Relaxed structures: In0.625Ga0.375As/Al0.5Ga0.5As0.6875Sb0.3125 on In0.125Al0.875As(001)

Each layer is strained to the substrate's lattice, and an alloy is one quasirandom cell.

Bulk Al0.5Ga0.5As0.6875Sb0.3125, strained in its (001) plane (8 Al, 11 As, 8 Ga and 5 Sb atoms), relaxed in r2SCAN+rVV10:
32
Lattice="8.0865 0 0 0 8.0865 0 0 0 11.7823" pbc="T T T"
Al 4.023 0.004 0.773
Al 0.015 0.106 0.835
Al 0.002 3.938 0.846
Ga 4.038 4.041 0.787
As 2.025 0.035 2.217
As 6.059 0.03 2.213
As 2.025 4.011 2.212
As 6.06 4.01 2.208
Ga 6.144 6.044 3.58
Ga 1.951 6.062 3.559
Ga 2.041 2.027 3.663
Al 6.054 2.039 3.674
As 0.017 2.046 5.068
As 4.034 2.049 5.075
As 0.021 6.038 5.055
Sb 4.032 6.051 5.093
Al 0.012 8.082 6.427
Ga 4.044 0.116 6.525
Ga 0.086 4.043 6.541
Ga 3.953 3.938 6.607
Sb 2.016 0.028 8.096
Sb 6.082 0.038 8.089
As 2.017 3.997 8.095
Sb 6.068 4.007 8.091
Ga 2.109 5.97 9.558
Al 2.015 2.112 9.681
Al 5.944 6.065 9.662
Al 6.077 2.025 9.776
As 0.026 2.034 11.129
As 4.022 2.034 11.133
Sb 0.021 6.053 11.113
As 4.005 6.051 11.134

A superlattice of the two layers (12 Al, 42 As, 19 Ga, 17 In and 6 Sb atoms), relaxed in r2SCAN:
96
Lattice="8.0865 0 0 0 8.0865 0 0 0 36.0706" pbc="T T T"
In 0.009 0.002 0.647
In 0.008 4.041 0.638
Ga 4.035 3.973 0.71
In 4.029 0.084 0.794
As 2.109 4.023 2.195
As 5.978 4.023 2.159
As 1.975 0.012 2.349
As 6.107 0.011 2.309
In 6.029 6.014 3.83
In 2.037 2.067 3.918
In 6.053 2.067 3.862
In 2.06 6.015 3.885
As 8.059 5.95 5.436
As 4.076 2.019 5.545
As 8.059 2.129 5.479
As 4.076 6.064 5.541
Ga 4.078 4.042 6.93
Ga 8.036 4.051 6.944
Ga 4.09 8.085 6.943
In 8.036 8.072 6.945
As 2.019 4.046 8.238
As 2.128 8.084 8.349
As 6.049 4.046 8.423
As 5.953 8.083 8.537
In 2.06 2.061 9.894
Ga 6.019 2.059 9.9
In 2.061 6.025 9.898
Ga 6.019 6.026 9.902
As 7.988 2.023 11.326
As 7.988 6.062 11.327
As 4.137 2.133 11.462
As 4.137 5.952 11.459
In 8.042 0 12.944
In 8.059 4.042 12.949
Ga 4.095 4.046 12.981
In 4.08 8.082 12.951
As 2.122 4.047 14.427
As 5.985 4.048 14.509
As 2.018 8.079 14.512
As 6.062 8.079 14.599
In 2.06 2.041 16.095
In 2.045 6.042 16.113
In 6.037 2.045 16.15
In 6.054 6.039 16.172
As 0.019 2.033 17.71
As 4.035 2.017 17.796
As 0.023 6.055 17.758
As 4.034 6.066 17.798
Al 0.001 0.022 19.104
Al 0.011 4.024 19.112
Ga 4.041 4.043 19.176
Al 4.052 8.084 19.187
As 1.996 0.018 20.533
As 1.999 4.025 20.54
As 6.098 4.02 20.532
As 6.101 0.014 20.568
Ga 6.158 6.034 21.929
Ga 1.949 6.064 21.897
Ga 2.01 2.023 21.97
Al 6.087 2.042 21.992
As 0.02 2.046 23.412
As 4.032 2.051 23.361
As 0.029 6.035 23.401
Sb 4.035 6.053 23.421
Ga 4.046 0.13 24.835
Al 0.013 8.08 24.759
Ga 3.952 3.929 24.918
Ga 0.086 4.043 24.876
Sb 2.022 0.03 26.414
Sb 6.08 0.042 26.409
As 2.021 3.993 26.414
Sb 6.064 4.006 26.414
Ga 2.108 5.967 27.87
Al 2.012 2.112 27.997
Al 5.942 6.068 27.978
Al 6.081 2.025 28.097
As 4.02 2.039 29.435
Sb 0.022 6.059 29.433
As 4.001 6.051 29.44
As 0.029 2.035 29.451
Al 4.015 0.008 30.843
Al 0.024 0.111 30.944
Al 8.086 3.94 30.946
Ga 4.038 4.041 30.871
As 2.049 0.043 32.32
As 6.034 0.041 32.276
As 2.03 4.009 32.302
As 6.05 4.009 32.298
Ga 1.963 6.06 33.649
Ga 6.12 6.068 33.64
Ga 2.073 2.037 33.774
Al 6.023 2.026 33.756
As 0 2.019 35.08
As 8.085 6.069 35.071
As 4.052 2.095 35.228
Sb 4.039 6.012 35.193
